Relaxed surfaces of ScSbIrLi (F-43m)

Miller indices refer to the conventional cell with roughly a = 6.4 Å. A slab's termination, or an adsorbate's site, needn't be the most stable one. Unless it was free, the lattice is the bulk crystal's, which may come from another functional.

A (111) slab (4 Ir, 4 Li, 4 Sb and 4 Sc atoms), relaxed in r2SCAN with the first 6 atoms held:
16
Lattice="4.5363 0 0 -2.2682 3.9286 0 0 0 28.7896" pbc="T T F"
Sb 2.268 1.31 12.08
Ir 0 0 13.006
Sc 0 2.619 13.932
Li 2.268 1.31 14.858
Sb 0 0 15.784
Ir 0 2.619 16.71
Li 0 0 7.348
Sb 0 2.619 8.419
Ir 2.268 1.31 9.358
Sc 0 0 10.2
Li 0 2.619 11.139
Sc 2.268 1.31 17.631
Li 0 0 18.531
Sb 0 2.619 19.582
Ir 2.268 1.31 20.287
Sc 0 0 21.294

A (110) slab (7 Ir, 7 Li, 7 Sb and 7 Sc atoms), relaxed in r2SCAN:
28
Lattice="4.5363 0 0 0 6.4153 0 0 0 28.5089" pbc="T T F"
Li 2.268 3.757 5.956
Sb 0 3.299 7.345
Sc 0 0.062 7.529
Ir 2.268 1.682 7.713
Sc 2.268 3.348 9.635
Sb 2.268 0.025 9.728
Li 0 1.723 9.708
Ir 0 4.939 9.787
Sc 0 0.083 11.989
Ir 2.268 1.684 11.985
Sb 0 3.273 11.987
Li 2.268 4.861 11.983
Sb 2.268 0.074 14.254
Li 0 1.682 14.254
Sc 2.268 3.28 14.254
Ir 0 4.887 14.254
Sc 0 0.083 16.52
Ir 2.268 1.684 16.524
Sb 0 3.273 16.522
Li 2.268 4.861 16.526
Ir 0 4.939 18.722
Sb 2.268 0.025 18.781
Li 0 1.723 18.801
Sc 2.268 3.348 18.874
Ir 2.268 1.682 20.796
Sc 0 0.062 20.98
Sb 0 3.299 21.164
Li 2.268 3.757 22.553

A (331) slab (7 Ir, 7 Li, 7 Sb and 7 Sc atoms), relaxed in r2SCAN with the first 10 atoms held:
28
Lattice="4.5363 0 0 2.2682 9.8867 0 0 0 24.8345" pbc="T T F"
Sb 2.268 0.52 10.761
Ir 2.268 8.846 11.129
Sc 4.536 7.285 11.497
Li 2.268 5.724 11.865
Sb 4.536 4.163 12.233
Ir 2.268 2.602 12.601
Sc 4.536 1.041 12.969
Li 4.536 9.366 13.337
Sb 2.268 7.805 13.705
Ir 4.536 6.244 14.073
Li 2.267 4.487 7.28
Sb 4.536 2.983 7.752
Li 4.536 7.015 7.767
Ir 2.268 1.657 8.429
Sc 2.268 9.87 8.617
Sb 2.268 6.805 9.245
Ir 4.537 5.196 9.726
Sc 2.268 3.684 10.027
Li 4.536 2.133 10.372
Sc 2.268 4.766 14.51
Li 4.536 3.186 14.769
Sb 2.268 1.478 15.199
Ir 4.536 0.012 15.423
Sc 4.536 8.273 15.926
Ir 2.268 3.571 16.754
Sb 4.536 5.215 16.761
Sc 4.536 2.046 17.239
Li 2.268 6.199 17.835

A (210) slab (16 Ir, 16 Li, 16 Sb and 16 Sc atoms), relaxed in r2SCAN:
64
Lattice="6.4153 0 0 0 14.3451 0 0 0 26.3761" pbc="T T F"
Li 1.718 2.591 7.211
Li 2.881 11.641 7.273
Li 5.678 4.555 7.505
Ir 4.73 1.902 7.862
Sb 2.988 14.281 7.981
Sb 6.316 7.179 8.122
Sc 6.335 14.311 8.237
Sc 3.295 7.058 8.35
Ir 1.587 5.175 9.106
Ir 4.724 12.245 9.102
Sb 3.088 10.013 9.485
Sc 6.309 10.082 9.462
Sb 0.05 2.913 9.558
Sc 3.272 3.032 9.62
Li 4.632 0.697 10.252
Ir 1.509 0.764 10.362
Li 1.466 7.891 10.37
Ir 4.689 7.956 10.43
Sc 3.04 12.865 10.896
Sc 6.28 5.746 10.983
Sb 6.383 12.913 11.018
Sb 3.172 5.772 11.135
Li 4.724 10.744 11.627
Ir 1.455 10.727 11.715
Li 1.548 3.611 11.764
Ir 4.747 3.612 11.826
Sb 3.167 1.427 12.445
Sc 6.345 1.432 12.432
Sc 3.099 8.633 12.512
Sb 6.332 8.611 12.527
Li 1.593 13.623 13.14
Ir 4.713 13.606 13.143
Ir 1.505 6.477 13.233
Li 4.8 6.46 13.236
Sb 3.124 11.472 13.849
Sc 3.137 4.306 13.944
Sb 6.374 4.311 13.931
Sc 6.307 11.451 13.864
Ir 1.539 2.126 14.55
Li 4.756 2.127 14.612
Li 1.517 9.339 14.75
Ir 4.662 9.356 14.661
Sb 6.379 14.312 15.241
Sb 3.176 7.171 15.358
Sc 3.072 14.338 15.394
Sc 6.247 7.218 15.48
Ir 1.482 12.127 15.946
Ir 4.717 4.974 16.014
Li 4.674 12.192 16.006
Li 1.425 5.041 16.124
Sc 0.064 2.706 16.756
Sb 3.257 2.825 16.818
Sc 3.101 10.001 16.914
Sb 6.296 10.07 16.891
Ir 4.795 0.563 17.27
Ir 1.516 7.838 17.274
Sc 0.088 13.025 18.026
Sc 3.127 5.772 18.139
Sb 3.108 12.904 18.254
Sb 6.196 5.802 18.395
Ir 1.522 3.836 18.515
Li 2.47 1.183 18.871
Li 6.088 8.442 19.103
Li 4.926 3.147 19.165
